Relaxed surfaces of KGaSiSe4 (I222)

Miller indices refer to the conventional cell with roughly a = 8.2 Å, b = 8.0 Å, c = 6.0 Å. A slab's termination, or an adsorbate's site, needn't be the most stable one. Unless it was free, the lattice is the bulk crystal's, which may come from another functional.

A (010) slab (4 Ga, 4 K, 16 Se and 4 Si atoms), relaxed in r2SCAN+rVV10:
28
Lattice="6.0882 0 0 0 8.159 0 0 0 30.1207" pbc="T T F"
Se 4.459 1.25 7.747
Se 1.63 6.909 7.747
Ga 0 0 8.99
Si 3.044 0 9.027
K 3.044 4.079 9.064
Se 1.604 1.277 10.277
Se 4.484 6.882 10.277
Se 4.658 2.814 11.799
Se 1.431 5.345 11.799
K 0 0 13.034
Si 0 4.079 13.063
Ga 3.044 4.079 13.069
Se 1.426 2.811 14.326
Se 4.662 5.348 14.326
Se 4.47 1.269 15.795
Se 1.618 6.89 15.795
Ga 0 0 17.052
Si 3.044 0 17.058
K 3.044 4.079 17.087
Se 1.613 1.265 18.322
Se 4.475 6.894 18.322
Se 4.648 2.802 19.843
Se 1.44 5.357 19.843
K 0 0 21.057
Si 0 4.079 21.094
Ga 3.044 4.079 21.13
Se 1.414 2.829 22.373
Se 4.674 5.33 22.373

A (100) slab (4 Ga, 4 K, 16 Se and 4 Si atoms), relaxed in r2SCAN+rVV10:
28
Lattice="6.0882 0 0 0 8.021 0 0 0 30.3329" pbc="T T F"
Se 4.488 2.777 7.753
Se 1.601 5.244 7.753
Si 3.044 4.011 9.012
K 0 0 9.063
Ga 0 4.011 9.059
Se 1.632 2.728 10.294
Se 4.456 5.293 10.294
Se 4.662 1.263 11.866
Se 1.426 6.758 11.866
Si 0 0 13.137
Ga 3.044 0 13.134
K 3.044 4.011 13.111
Se 1.429 1.263 14.402
Se 4.659 6.758 14.402
Se 4.473 2.747 15.931
Se 1.615 5.274 15.931
K 0 0 17.222
Ga 0 4.011 17.199
Si 3.044 4.011 17.196
Se 1.618 2.748 18.467
Se 4.47 5.273 18.467
Se 4.676 1.283 20.039
Se 1.412 6.738 20.039
Si 0 0 21.321
Ga 3.044 0 21.274
K 3.044 4.011 21.27
Se 1.444 1.234 22.579
Se 4.645 6.787 22.579

A (121) slab (4 Ga, 4 K, 16 Se and 4 Si atoms), relaxed in r2SCAN+rVV10 with the first 14 atoms held:
28
Lattice="6.4802 0 0 2.2763 9.9224 0 0 0 26.404" pbc="T T F"
Si 1.052 1.626 10.878
Se 5.281 1.977 11.109
Se 3.984 9.48 11.61
Se 5.358 6.027 11.792
Se 1.962 3.336 12.101
Ga 6.102 3.822 12.427
K 7.24 8.784 12.427
Si 4.672 6.018 13.977
Se 2.421 6.369 14.208
Se 5.328 3.95 14.708
Se 0.222 0.496 14.89
Se 5.582 7.728 15.199
K 2.104 3.253 15.526
Ga 3.242 8.214 15.526
Se 3.942 7.469 8.034
Se 6.82 4.967 8.197
Si 6.072 6.938 8.389
Se 1.678 1.611 8.678
Se 7.094 8.802 9.05
K 3.558 4.354 9.284
Ga 4.727 9.382 9.313
Si 5.959 0.473 17.065
Se 3.697 0.78 17.298
Se 2.518 8.389 17.816
K 6.697 5.935 17.866
Ga 4.499 2.873 18.078
Se 3.553 4.888 18.198
Se 6.794 2.253 18.266

A (110) slab (6 Ga, 6 K, 24 Se and 6 Si atoms), relaxed in r2SCAN+rVV10:
42
Lattice="6.0882 0 0 0 11.4414 0 0 0 32.7196" pbc="T T F"
K 6.082 0.002 8.113
Se 4.697 2.92 8.845
Se 1.576 8.608 8.85
Si 0.025 2.942 10.644
Ga 3.072 2.993 10.625
Se 1.434 4.731 10.554
Se 4.457 6.835 10.556
Si 3.02 8.597 10.622
Se 1.478 1.164 10.693
Ga 6.065 8.608 10.667
Se 4.437 10.405 10.675
Se 4.674 2.946 12.424
Se 1.614 8.622 12.431
K 3.033 0.103 13.523
K 6.075 5.82 13.462
Se 1.621 2.997 14.57
Se 4.658 8.714 14.571
Se 4.478 4.796 16.345
Se 4.478 1.218 16.375
Ga 0.006 3.007 16.36
Si 3.05 3.007 16.36
Se 1.425 6.938 16.359
Ga 3.041 8.727 16.36
Si 6.086 8.727 16.36
Se 1.425 10.517 16.361
Se 1.621 3.016 18.149
Se 4.658 8.741 18.149
K 3.033 5.91 19.197
K 6.075 0.194 19.258
Se 4.674 3.068 20.295
Se 1.614 8.833 20.288
Se 1.478 4.849 22.027
Se 4.437 7.05 22.045
Ga 3.072 3.02 22.095
Si 0.025 3.071 22.076
Ga 6.065 8.847 22.052
Si 3.02 8.858 22.098
Se 1.434 1.282 22.165
Se 4.457 10.619 22.164
Se 4.697 3.094 23.875
Se 1.576 8.847 23.87
K 6.082 6.011 24.607

A (332) slab (7 Ga, 7 K, 28 Se and 7 Si atoms), relaxed in r2SCAN+rVV10 with the first 19 atoms held:
49
Lattice="10.7762 0 0 -0.1035 11.4409 0 0 0 26.8709" pbc="T T F"
Se 5.856 6.698 11.758
Se 9.218 8.501 11.771
Se 5.838 10.278 11.781
K 0.354 11.348 11.82
Se 2.158 8.472 11.968
Si 4.529 2.755 12.628
Ga 4.478 8.476 12.628
Se 3.328 0.954 13.374
Se 6.69 2.758 13.387
Se 3.31 4.534 13.397
K 8.602 5.604 13.435
Se 10.406 2.728 13.584
Ga 1.95 2.732 14.243
Si 1.898 8.452 14.243
Se 0.697 6.651 14.99
Se 4.058 8.455 15.003
Se 0.679 10.232 15.013
K 5.97 11.301 15.051
Se 7.774 8.425 15.2
Se 3.653 8.254 8.124
Si 1.546 8.358 8.327
Se 0.189 6.622 8.526
Se 0.326 10.201 8.566
Se 7.311 8.533 8.72
Ga 9.571 8.432 9.397
K 3.534 11.222 9.642
Se 1.215 2.638 9.804
Si 9.873 2.739 9.994
Se 8.541 0.963 10.121
Se 8.581 4.531 10.199
Se 4.836 2.793 10.337
K 2.946 5.591 10.257
Ga 7.129 2.737 11.033
Si 7.051 8.501 10.982
Si 10.11 2.722 15.879
Ga 10.081 8.426 15.891
Se 1.505 2.697 16.606
Se 8.882 4.512 16.598
Se 8.894 0.961 16.651
K 3.457 5.495 16.821
Se 5.082 2.536 16.929
Ga 7.286 2.77 16.878
Si 7.529 8.422 17.502
Se 6.316 6.646 18.244
Se 9.686 8.412 18.238
Se 6.283 10.212 18.203
K 1.158 11.061 18.191
Ga 4.737 8.431 18.49
Se 2.541 8.186 18.688

A (111) slab (5 Ga, 5 K, 20 Se and 5 Si atoms), relaxed in r2SCAN+rVV10 with the first 10 atoms held:
35
Lattice="10.0699 0 0 -3.6809 9.4914 0 0 0 26.0013" pbc="T T F"
Se -0.456 3.676 11.308
Se 5.872 4.057 11.949
Se -2.183 7.017 11.968
Se 3.918 7.551 12.867
Si 2.708 1.449 13.065
K 7.743 1.449 13.065
Ga 5.903 6.194 13.065
Se 4.579 0.169 13.392
Se 0.838 0.55 14.033
Se 2.852 3.51 14.053
Se 0.356 2.07 7.519
Se 7.606 5 8.696
Se 4.396 6.988 8.791
Ga -0.745 3.349 8.916
K -2.823 8.691 8.97
Si 2.841 8.289 9.394
Se 6.567 0.97 9.871
Se 0.785 7.562 9.86
Se 2.538 1.565 10.785
K 2.717 4.903 10.885
Ga 4.517 0.234 10.989
Si 7.753 4.964 10.959
Se -1.076 4.102 14.945
Ga 0.887 2.669 15.151
Si 4.062 7.466 15.155
Se 5.912 6.171 15.482
K -1.108 7.596 15.549
Se 7.922 0.053 16.112
Se 2.203 6.632 16.191
Ga 2.028 8.976 16.752
K 4.261 3.753 17.134
Si -0.653 4.228 17.145
Se 3.889 0.541 17.434
Se 0.929 2.715 17.569
Se -1.518 5.624 18.449

A (101) slab (3 Ga, 3 K, 12 Se and 3 Si atoms), relaxed in r2SCAN+rVV10 with the first 7 atoms held:
21
Lattice="6.4802 0 0 -1.5161 6.3004 0 0 0 28.6827" pbc="T T F"
Se 1.959 0.066 12.659
Si 6.188 0.23 13.046
Se 5.502 2.38 13.433
Se 4.017 5.437 14.948
Ga 4.758 1.357 15.486
K 0.76 4.507 15.486
Se 2.419 1.59 16.023
Se 3.3 3.918 7.591
Se 1.946 0.086 8.545
Si 1.53 4.448 8.581
Se 0.5 3.188 10.136
K 3.716 2.228 10.514
Ga -0.384 5.412 10.599
Se 3.773 5.624 11.142
Se 5.564 2.28 17.567
Si 3.319 2.456 17.949
Se 2.551 4.595 18.332
Se 2.595 1.369 19.817
Ga 1.303 3.405 19.989
K 5.929 0.267 20.481
Se -0.468 3.682 21.276

A (312) slab (6 Ga, 6 K, 24 Se and 6 Si atoms), relaxed in r2SCAN+rVV10 with the first 14 atoms held:
42
Lattice="6.4802 0 0 -0.5881 15.635 0 0 0 26.6905" pbc="T T F"
K 2.86 3.664 11.712
Se 3.002 0.281 12.258
Se 6.116 2.948 12.513
Ga 5.342 0.671 12.696
Si 1.808 8.488 12.696
Se 1.122 6.325 12.999
Se 4.059 8.765 13.012
K 0.756 13.313 13.679
Se 0.898 9.931 14.224
Se 4.012 12.597 14.48
Si 0.292 2.503 14.662
Ga 3.238 10.32 14.662
Se 6.086 0.339 14.966
Se 2.543 2.779 14.978
K 6.305 0.017 7.848
Se -0.447 12.24 7.822
Se 2.514 14.955 8.576
Se 4.512 2.767 8.683
Ga 1.293 12.922 9.004
Se 1.201 5.025 9.089
Si 5.525 4.54 9.247
K 4.668 10.078 9.953
Se 4.535 6.26 10.267
Se 1.256 8.895 10.485
Ga 0.429 6.667 10.739
Si 3.269 14.504 10.704
Se 2.479 12.348 10.98
Se 5.517 14.728 10.992
K 5.825 7.443 15.861
Se 5.844 3.964 16.153
Se 2.588 6.543 16.397
Si 4.694 12.125 16.646
Ga 1.679 4.288 16.667
Se 3.935 9.99 16.919
Se 0.478 12.407 16.879
K 4.151 1.283 17.797
Ga -0.341 14.352 17.994
Se 3.867 13.582 18.168
Si 3.589 5.845 18.29
Se 0.945 0.749 18.541
Se 2.469 4.025 18.925
Se 5.346 6.658 19.094
